Relaxed crystal structures

AuBO2 (I-4m2), relaxed in r2SCAN:
{"group": "I-4m2", "cell": {"a": 2.628, "c": 11.604}, "sites": [["Au", "2a", 0, 0, 0], ["B", "2c", 0, 0.5, 0.25], ["O", "4e", 0, 0, 0.183]]}

AuBO2 (P21/c), relaxed in r2SCAN:
{"group": "P2_1/c", "cell": {"a": 4.094, "b": 4.381, "c": 12.381, "beta": 92.81}, "sites": [["Au", "2a", 0, 0, 0], ["Au", "2d", 0.5, 0.5, 0], ["B", "4e", -0.0789, 0.3535, 0.2045], ["O", "4e", -0.2442, 0.2452, 0.1137], ["O", "4e", -0.0837, 0.6618, 0.2238]]}

AuBO2 (R-3c), relaxed in r2SCAN:
{"group": "R-3c", "cell": {"a": 14.329, "c": 5.842}, "sites": [["Au", "18e", 0.4236, 0, 0.25], ["B", "18e", 0.903, 0, 0.25], ["O", "18e", 0.0961, 0, 0.25], ["O", "18e", 0.8093, 0, 0.25]]}

AuBO2 (P21), relaxed in r2SCAN:
{"group": "P2_1", "cell": {"a": 4.407, "b": 4.349, "c": 52.296, "beta": 89.7}, "sites": [["O", "2a", 0.0738, 0.7827, 0.0061], ["B", "2a", 0.1023, 0.4712, 0.0085], ["O", "2a", 0.2985, 0.3494, 0.0258], ["B", "2a", 0.4944, 0.4712, 0.0432], ["O", "2a", 0.5225, 0.7827, 0.0456], ["O", "2a", 0.6709, 0.2827, 0.0578], ["B", "2a", 0.6988, -0.0288, 0.0602], ["O", "2a", 0.8943, -0.1506, 0.0776], ["B", "2a", 0.0904, -0.0288, 0.095], ["O", "2a", 0.1195, 0.2826, 0.0973], ["O", "2a", 0.2657, 0.7826, 0.1097], ["B", "2a", 0.2954, 0.4711, 0.1119], ["O", "2a", 0.4928, 0.3495, 0.1292], ["B", "2a", 0.6885, 0.4714, 0.1465], ["O", "2a", 0.7137, 0.783, 0.1491], ["O", "2a", 0.8681, 0.283, 0.1609], ["B", "2a", 0.8907, -0.0283, 0.1637], ["O", "2a", 0.0811, -0.1502, 0.1815], ["B", "2a", 0.2787, -0.0284, 0.1987], ["O", "2a", 0.3185, 0.2818, 0.2003], ["O", "2a", 0.4449, 0.7831, 0.2141], ["B", "2a", 0.4793, 0.4709, 0.2158], ["O", "2a", 0.6963, 0.3609, 0.2322], ["B", "2a", 0.8274, 0.5103, 0.2521], ["O", "2a", 0.6937, 0.7375, 0.2669], ["O", "2a", 1.1236, 0.428, 0.2573], ["Au", "2a", 0.3112, 0.657, 0.2852], ["O", "2a", 0.5051, 0.9525, 0.3111], ["O", "2a", 1.002, 0.4683, 0.3105], ["Au", "2a", 0.7593, 0.7179, 0.336], ["Au", "2a", 0.2516, 0.2115, 0.3355], ["O", "2a", 0.503, 0.9668, 0.3609], ["O", "2a", 1.0131, 0.4691, 0.3608], ["Au", "2a", 0.2582, 0.7164, 0.3952], ["Au", "2a", 0.7538, 0.2214, 0.395], ["Au", "2a", 0.7553, 0.7202, 0.4294], ["Au", "2a", 0.2532, 0.2178, 0.4294], ["Au", "2a", 0.2524, 0.7185, 0.4646], ["Au", "2a", 0.7519, 0.2195, 0.4646], ["Au", "2a", 0.75, 0.719, 0.5]]}

AuBO2 (P21), relaxed in r2SCAN:
{"group": "P2_1", "cell": {"a": 4.583, "b": 4.143, "c": 44.914, "beta": 89.41}, "sites": [["O", "2a", 0.1182, 0.5831, 0.0072], ["O", "2a", 0.3803, 0.083, 0.0073], ["B", "2a", 0.4082, 0.4339, 0.0148], ["B", "2a", 0.0888, 0.9337, 0.0149], ["O", "2a", 0.4935, 0.5018, 0.0434], ["O", "2a", -0.0021, -0.0001, 0.0435], ["B", "2a", 0.4038, 0.4341, 0.0721], ["B", "2a", 0.0847, 0.9341, 0.0722], ["O", "2a", 0.1129, 0.5835, 0.0799], ["O", "2a", 0.3751, 0.0832, 0.0796], ["O", "2a", 0.6113, 0.5834, 0.0941], ["O", "2a", 0.8738, 0.0836, 0.0943], ["B", "2a", 0.9003, 0.4344, 0.1019], ["B", "2a", 0.5821, 0.9339, 0.1017], ["O", "2a", 0.9811, 0.5029, 0.1307], ["O", "2a", 0.4903, -0.0002, 0.1303], ["B", "2a", 0.8918, 0.438, 0.1595], ["B", "2a", 0.5735, 0.9378, 0.1591], ["O", "2a", 0.6008, 0.5892, 0.1675], ["O", "2a", 0.8603, 0.088, 0.1671], ["O", "2a", 0.0977, 0.5887, 0.1814], ["O", "2a", 0.359, 0.0879, 0.1803], ["B", "2a", 0.3876, 0.4358, 0.1888], ["B", "2a", 0.0748, 0.9413, 0.1891], ["O", "2a", 0.4656, 0.4798, 0.2183], ["O", "2a", -0.0047, 0.0038, 0.2184], ["Au", "2a", 0.249, 0.2161, 0.2469], ["O", "2a", 0.0162, -0.0496, 0.2773], ["O", "2a", 0.5011, 0.4494, 0.2772], ["Au", "2a", 0.7553, 0.1991, 0.3059], ["Au", "2a", 0.257, 0.7013, 0.3067], ["O", "2a", 0.006, -0.0417, 0.3356], ["O", "2a", 0.5031, 0.4458, 0.3356], ["Au", "2a", 0.2584, 0.2044, 0.3758], ["Au", "2a", 0.7588, 0.7042, 0.3755], ["Au", "2a", 0.7558, 0.2053, 0.4164], ["Au", "2a", 0.2559, 0.7054, 0.4165], ["Au", "2a", 0.253, 0.2053, 0.4581], ["Au", "2a", 0.7529, 0.7053, 0.4581], ["Au", "2a", 0.7501, 0.2052, 0.5]]}

AuBO2 (P1), relaxed in r2SCAN:
{"group": "P1", "cell": {"a": 4.59, "b": 4.143, "c": 44.721, "alpha": 89.79, "beta": 89.89, "gamma": 90.02}, "sites": [["O", "1a", 0.12, 0.583, 0.0071], ["O", "1a", 0.3818, 0.083, 0.0071], ["B", "1a", 0.4104, 0.4335, 0.0148], ["B", "1a", 0.0913, 0.9333, 0.0148], ["O", "1a", 0.4977, 0.5002, 0.0435], ["O", "1a", 0.0034, -0.0013, 0.0436], ["B", "1a", 0.4108, 0.4317, 0.0723], ["B", "1a", 0.092, 0.9317, 0.0724], ["O", "1a", 0.1208, 0.5809, 0.0802], ["O", "1a", 0.3826, 0.0807, 0.0798], ["O", "1a", 0.6204, 0.5801, 0.0943], ["O", "1a", 0.8825, 0.0803, 0.0945], ["B", "1a", 0.9097, 0.4307, 0.1023], ["B", "1a", 0.5919, 0.9303, 0.102], ["O", "1a", 0.9925, 0.4982, 0.1311], ["O", "1a", 0.503, -0.0048, 0.1307], ["B", "1a", 0.9062, 0.4324, 0.1601], ["B", "1a", 0.5882, 0.9322, 0.1597], ["O", "1a", 0.6162, 0.5834, 0.1681], ["O", "1a", 0.8753, 0.0821, 0.1677], ["O", "1a", 0.1143, 0.5821, 0.1819], ["O", "1a", 0.3751, 0.0814, 0.1809], ["B", "1a", 0.4044, 0.4289, 0.1894], ["B", "1a", 0.0919, 0.9344, 0.1898], ["O", "1a", 0.4846, 0.4723, 0.219], ["O", "1a", 0.0152, -0.0041, 0.2192], ["O", "1a", 0.882, 0.0837, 0.9926], ["O", "1a", 0.6203, 0.5836, 0.9926], ["B", "1a", 0.5918, 0.9346, 0.985], ["B", "1a", 0.911, 0.4347, 0.985], ["O", "1a", 0.5045, 0.0025, 0.9562], ["O", "1a", 0.9994, 0.5028, 0.9562], ["B", "1a", 0.5931, 0.9366, 0.9275], ["B", "1a", 0.9123, 0.4366, 0.9275], ["O", "1a", 0.8838, 0.0861, 0.9198], ["O", "1a", 0.622, 0.5863, 0.9197], ["O", "1a", 0.384, 0.0868, 0.9053], ["O", "1a", 0.1223, 0.5869, 0.9053], ["B", "1a", 0.0936, 0.938, 0.8977], ["B", "1a", 0.4127, 0.4377, 0.8977], ["O", "1a", 0.006, 0.0073, 0.869], ["O", "1a", 0.5007, 0.5045, 0.8688], ["B", "1a", 0.091, 0.9409, 0.8401], ["B", "1a", 0.4114, 0.4408, 0.84], ["O", "1a", 0.3804, 0.0916, 0.832], ["O", "1a", 0.1207, 0.5906, 0.8327], ["O", "1a", 0.8815, 0.0908, 0.8181], ["O", "1a", 0.6208, 0.5905, 0.8178], ["B", "1a", 0.59, 0.9413, 0.8099], ["B", "1a", 0.9124, 0.4408, 0.8103], ["O", "1a", 0.525, 0.0019, 0.7802], ["O", "1a", 1.0033, 0.5062, 0.7812], ["Au", "1a", 0.2746, 0.2028, 0.2477], ["O", "1a", 0.0462, 0.9299, 0.2782], ["O", "1a", 0.5321, 0.4356, 0.2781], ["Au", "1a", 0.7867, 0.179, 0.3067], ["Au", "1a", 0.289, 0.6819, 0.308], ["O", "1a", 0.026, 0.9255, 0.337], ["O", "1a", 0.5469, 0.431, 0.337], ["Au", "1a", 0.7885, 0.6737, 0.3679], ["O", "1a", 0.0293, 0.9143, 0.3987], ["O", "1a", 0.551, 0.4251, 0.3987], ["Au", "1a", 0.7886, 0.1674, 0.4288], ["Au", "1a", 0.2882, 0.667, 0.4282], ["O", "1a", 0.0313, 0.9055, 0.4579], ["O", "1a", 0.5404, 0.4215, 0.4578], ["Au", "1a", 0.271, 0.1553, 0.4984], ["Au", "1a", 0.7724, 0.6539, 0.4989], ["Au", "1a", 0.7661, 0.1512, 0.5397], ["Au", "1a", 0.2664, 0.6519, 0.5395], ["Au", "1a", 0.2611, 0.1502, 0.5816], ["Au", "1a", 0.7606, 0.6499, 0.5816], ["Au", "1a", 0.7533, 0.1492, 0.6238], ["Au", "1a", 0.2527, 0.6494, 0.6238], ["Au", "1a", 0.24, 0.1504, 0.6661], ["Au", "1a", 0.7393, 0.6506, 0.6659], ["Au", "1a", 0.7143, 0.1486, 0.7077], ["Au", "1a", 0.2109, 0.6484, 0.7082], ["Au", "1a", 0.1434, 0.116, 0.7503], ["Au", "1a", 0.6505, 0.6191, 0.7487]]}

AuBO2 (Pnma), relaxed in r2SCAN:
{"group": "Pnma", "cell": {"a": 4.377, "b": 6.065, "c": 11.071}, "sites": [["Au", "4a", 0, 0, 0], ["O", "4c", 0.2511, 0.25, 0.0717], ["B", "4c", 0.3365, 0.25, 0.1911], ["O", "4c", 0.6457, 0.25, 0.2113]]}

AuBO2 (P21), relaxed in r2SCAN:
{"group": "P2_1", "cell": {"a": 4.568, "b": 4.139, "c": 46.023, "beta": 86.81}, "sites": [["O", "2a", 0.1146, 0.5825, 0.0071], ["O", "2a", 0.3774, 0.0825, 0.0072], ["B", "2a", 0.402, 0.4337, 0.0145], ["B", "2a", 0.0817, 0.9335, 0.0146], ["O", "2a", 0.4754, 0.502, 0.0425], ["O", "2a", 0.9771, 0.0003, 0.0426], ["B", "2a", 0.3719, 0.4339, 0.0705], ["B", "2a", 0.0518, 0.9339, 0.0705], ["O", "2a", 0.0766, 0.5829, 0.0781], ["O", "2a", 0.3397, 0.0827, 0.0778], ["O", "2a", 0.5686, 0.5828, 0.0921], ["O", "2a", 0.8317, 0.083, 0.0923], ["B", "2a", 0.855, 0.4342, 0.0997], ["B", "2a", 0.5361, 0.9337, 0.0995], ["O", "2a", 0.924, 0.5031, 0.1278], ["O", "2a", 0.4308, 0.0002, 0.1274], ["B", "2a", 0.821, 0.4377, 0.1559], ["B", "2a", 0.502, 0.9376, 0.1555], ["O", "2a", 0.5257, 0.5886, 0.1637], ["O", "2a", 0.7863, 0.0874, 0.1633], ["O", "2a", 0.0163, 0.588, 0.1774], ["O", "2a", 0.2789, 0.0872, 0.1764], ["B", "2a", 0.3036, 0.4357, 0.1846], ["B", "2a", -0.0101, 0.9408, 0.1849], ["O", "2a", 0.3685, 0.4807, 0.2134], ["O", "2a", 0.8964, 0.0026, 0.2136], ["Au", "2a", 0.1359, 0.2191, 0.2414], ["O", "2a", 0.8876, 0.9539, 0.2711], ["O", "2a", 0.373, 0.456, 0.271], ["Au", "2a", 0.6132, 0.2031, 0.299], ["Au", "2a", 0.1142, 0.7051, 0.3], ["O", "2a", 0.852, 0.9679, 0.3278], ["O", "2a", 0.3424, 0.4391, 0.3278], ["Au", "2a", 0.5805, 0.7008, 0.3609], ["Au", "2a", 0.5573, 0.2013, 0.3989], ["Au", "2a", 0.0595, 0.7019, 0.3962], ["Au", "2a", 0.0349, 0.2018, 0.4385], ["Au", "2a", 0.535, 0.7013, 0.4383], ["Au", "2a", 0.5117, 0.2013, 0.4795], ["Au", "2a", 0.0116, 0.7017, 0.4793]]}

AuBO2 (P21/c), relaxed in r2SCAN:
{"group": "P2_1/c", "cell": {"a": 4.755, "b": 4.182, "c": 31.562, "beta": 90.42}, "sites": [["Au", "2a", 0, 0, 0], ["Au", "2d", 0.5, 0, 0.5], ["Au", "4e", 0.0024, 0.0047, 0.5821], ["Au", "4e", 0.4899, 0.0009, 0.9174], ["B", "4e", 0.0996, 0.0272, 0.7297], ["B", "4e", 0.2481, 0.2469, 0.1652], ["B", "4e", 0.3929, 0.5125, 0.7315], ["O", "4e", 0.0697, 0.0471, 0.686], ["O", "4e", 0.1313, 0.1466, 0.2493], ["O", "4e", 0.2466, 0.2482, 0.4586], ["O", "4e", 0.2576, 0.2477, 0.1225], ["O", "4e", 0.3718, 0.6428, 0.2431], ["O", "4e", 0.4162, 0.0421, 0.1883]]}
